Relaxed surfaces of BaSnSb2Mg4 (R-3m)

Miller indices refer to the conventional cell with roughly a = 4.8 Å, c = 36.1 Å. A slab's termination, or an adsorbate's site, needn't be the most stable one. Unless it was free, the lattice is the bulk crystal's, which may come from another functional.

A (10-14) slab (3 Ba, 12 Mg, 6 Sb and 3 Sn atoms), relaxed in r2SCAN:
24
Lattice="4.785 0 0 0 13.2978 0 0 0 25.784" pbc="T T F"
Mg 0 5.875 8.348
Mg 2.392 1.721 8.595
Sb 2.392 7.274 8.703
Sn 0 3.152 9.064
Ba 0 9.867 9.084
Sb 2.392 12.39 9.448
Mg 2.392 4.603 10.026
Mg 0 0.438 10.428
Mg 2.392 7.587 11.62
Mg 0 3.46 12.023
Sb 0 8.992 12.464
Sn 2.392 4.927 12.892
Ba 2.392 11.576 12.892
Sb 0 0.863 13.32
Mg 0 6.394 13.761
Mg 2.392 2.267 14.164
Mg 0 9.417 15.356
Mg 2.392 5.251 15.759
Sb 2.392 10.762 16.336
Sn 0 6.702 16.72
Ba 0 13.285 16.7
Sb 2.392 2.581 17.081
Mg 2.392 8.134 17.189
Mg 0 3.98 17.436

A (0001) slab (1 Ba, 4 Mg, 2 Sb and 1 Sn atoms), relaxed in r2SCAN with the first 3 atoms held:
8
Lattice="4.785 0 0 -2.3925 4.1439 0 0 0 25.9101" pbc="T T F"
Mg 0 2.763 11.8
Sb 2.392 1.381 12.699
Ba 0 0 14.905
Mg 0 0 8.16
Sn 0 2.763 8.786
Mg 2.392 1.381 9.84
Sb 0 2.763 17.21
Mg 2.392 1.381 17.761

A (10-17) slab (4 Ba, 16 Mg, 8 Sb and 4 Sn atoms), relaxed in r2SCAN with the first 12 atoms held:
32
Lattice="4.785 0 0 -2.3925 15.4853 0 0 0 27.9083" pbc="T T F"
Sb 0 2.55 11.734
Mg 2.392 9.286 11.654
Mg 2.392 12.562 12.572
Sn 0 14.172 13.054
Mg 0 0.297 13.535
Sb 2.392 10.308 14.374
Mg 0 3.573 14.453
Ba 0 7.723 14.672
Mg 0 11.873 14.891
Sb 2.392 5.138 14.97
Mg 0 15.149 15.809
Sn 0 1.274 16.29
Sb 2.392 5.06 7.922
Ba 0 2.602 8.116
Mg 2.392 14.046 8.386
Sb 0 15.469 8.444
Mg 0 6.324 8.562
Mg 0 10.136 9.593
Sn 2.392 11.592 9.753
Mg 0 13.237 10.337
Sb 0 7.768 11.07
Mg 2.392 1.006 11.195
Ba 2.392 5.109 11.439
Mg 2.392 2.969 16.849
Mg 2.392 6.178 17.682
Sb 0 12.858 17.663
Mg 2.392 14.289 17.694
Ba 2.392 10.244 17.931
Sb 0 7.771 18.213
Mg 0 2.496 18.936
Sn 2.392 3.855 19.653
Mg 0 5.441 19.733

A (10-11) slab (6 Ba, 24 Mg, 12 Sb and 6 Sn atoms), relaxed in r2SCAN:
48
Lattice="9.5699 0 0 -2.3925 12.1743 0 0 0 28.1514" pbc="T T F"
Ba 0.007 0.369 7.992
Sb 7.182 2.346 8.986
Sb 2.387 2.358 9.008
Mg 2.371 5.094 9.022
Mg 7.198 5.083 8.991
Sn -0.006 6.338 9.889
Sn 4.789 6.305 9.864
Mg 0.032 9.109 10.09
Mg 4.75 9.089 10.074
Mg 4.793 3.266 10.273
Mg -0.01 3.337 10.358
Sb 7.173 10.344 10.756
Sb 2.395 10.315 10.852
Mg 7.174 7.348 11.231
Mg 2.392 7.385 11.263
Ba 2.426 0.535 11.987
Ba 7.144 0.536 11.983
Mg 0.007 5.675 12.797
Mg 4.777 5.675 12.773
Sb -0.004 2.814 13.227
Sb 4.788 2.825 13.191
Mg 2.395 9.705 13.701
Mg 7.176 9.721 13.718
Sn 2.392 6.792 14.076
Sn 7.177 6.792 14.076
Mg 7.179 3.864 14.434
Mg 2.39 3.88 14.45
Sb 4.789 10.771 14.925
Sb -0.003 10.76 14.96
Mg 0.008 7.909 15.379
Mg 4.778 7.909 15.355
Ba 0.033 0.874 16.168
Ba 4.752 0.875 16.165
Mg 2.393 6.199 16.888
Mg 7.181 6.237 16.92
Sb 2.39 3.27 17.299
Sb 7.182 3.241 17.395
Mg 4.795 10.248 17.794
Mg -0.008 10.319 17.878
Mg 0.035 4.496 18.077
Mg 4.753 4.476 18.062
Sn 4.791 7.247 18.263
Sn -0.004 7.279 18.287
Mg 2.414 8.491 19.13
Sb 2.398 11.227 19.144
Mg 7.157 8.502 19.161
Sb 7.173 11.239 19.166
Ba 7.17 1.042 20.159
